Relaxed surfaces of Sr2Si3O8 (P21/c)

Miller indices refer to the conventional cell with roughly a = 12.4 Å, b = 4.6 Å, c = 13.1 Å, beta = 99.7°. A slab's termination, or an adsorbate's site, needn't be the most stable one. Unless it was free, the lattice is the bulk crystal's, which may come from another functional.

A (001) slab (32 O, 12 Si and 8 Sr atoms), relaxed in r2SCAN:
52
Lattice="4.6345 0 0 0 12.3594 0 0 0 27.3666" pbc="T T F"
O 3.641 8.689 7.949
Sr 0.879 0.273 8.031
O 3.675 1.86 8.277
Sr 0.948 7.306 8.34
O 3.323 11.369 8.251
O 3.47 6.002 8.612
Si 3.241 9.904 8.877
O 1.69 9.596 9.47
Si 3.2 2.269 9.713
O 1.608 1.908 9.964
Si 3.097 5.386 10.005
O 3.349 3.803 10.22
O 1.509 5.719 10.316
O 4.008 9.8 10.397
O 0.942 11.918 10.413
Si 0.892 10.316 10.726
O 3.921 1.495 10.996
Si 0.848 1.036 11.138
O 3.837 6.049 11.328
Si 0.775 5.783 11.813
O 1.348 10.019 12.206
Sr 3.338 8.414 12.517
O 1.35 1.134 12.62
O 1.17 7.127 12.589
O 0.974 4.473 12.719
Sr 3.117 2.967 13.135
Sr 1.517 11.556 14.232
O 3.661 10.05 14.648
O 3.284 1.03 14.747
Sr 1.297 6.109 14.849
O 3.464 7.395 14.778
O 3.287 4.503 15.161
Si 3.859 8.74 15.553
O 0.797 8.474 16.038
Si 3.787 1.127 16.229
O 0.713 0.669 16.371
Si 3.743 4.207 16.641
O 3.692 2.604 16.954
O 0.627 4.723 16.969
O 3.125 8.803 17.051
O 1.285 10.72 17.147
O 3.026 0.256 17.403
Si 1.538 9.137 17.362
Si 1.434 12.254 17.653
O 2.944 4.926 17.897
Si 1.394 4.618 18.49
O 1.165 8.521 18.755
Sr 3.686 7.217 19.026
O 0.96 0.303 19.089
O 1.312 3.153 19.116
Sr 3.756 1.89 19.336
O 0.994 5.834 19.418

A (100) slab (32 O, 12 Si and 8 Sr atoms), relaxed in r2SCAN with the first 20 atoms held:
52
Lattice="4.6345 0 0 0 13.2778 0 0 0 27.0173" pbc="T T F"
O 1.249 3.051 11.448
O 1.068 9.69 11.448
Sr 1.5 5.782 11.798
Sr 0.817 12.421 11.798
Si 1.487 2.571 12.995
Si 0.83 9.21 12.995
O 3.089 2.799 13.257
O 3.863 9.437 13.257
O 1.033 1.116 13.398
O 1.284 7.755 13.398
O 3.351 5.523 13.62
O 3.601 12.162 13.62
O 0.772 3.84 13.761
O 1.546 10.479 13.761
Si 3.804 4.068 14.022
Si 3.148 10.707 14.022
Sr 3.817 0.857 15.219
Sr 3.134 7.496 15.219
O 3.567 3.588 15.57
O 3.385 10.226 15.57
O 3.37 5.013 7.815
O 3.582 11.652 7.815
Sr 3.596 0.522 8.637
Sr 3.355 7.161 8.637
O 0.674 3.704 9.046
O 1.643 10.342 9.046
Si 3.778 4.302 9.157
Si 3.174 10.94 9.157
O 3.021 2.837 9.494
O 3.931 9.476 9.494
O 1.145 1.04 9.664
O 1.172 7.679 9.664
Si 1.46 2.593 9.9
Si 0.857 9.232 9.9
O 3.618 5.338 10.413
O 3.334 11.977 10.413
O 1.301 1.301 16.604
O 1.017 7.94 16.604
Si 3.778 4.045 17.118
Si 3.174 10.684 17.118
O 3.463 5.598 17.353
O 3.489 12.237 17.353
O 0.704 3.802 17.524
O 1.613 10.44 17.524
Si 1.461 2.337 17.86
Si 0.856 8.976 17.86
O 2.991 2.935 17.972
O 3.961 9.574 17.972
Sr 1.279 6.117 18.381
Sr 1.038 12.756 18.381
O 1.053 1.626 19.202
O 1.265 8.265 19.202
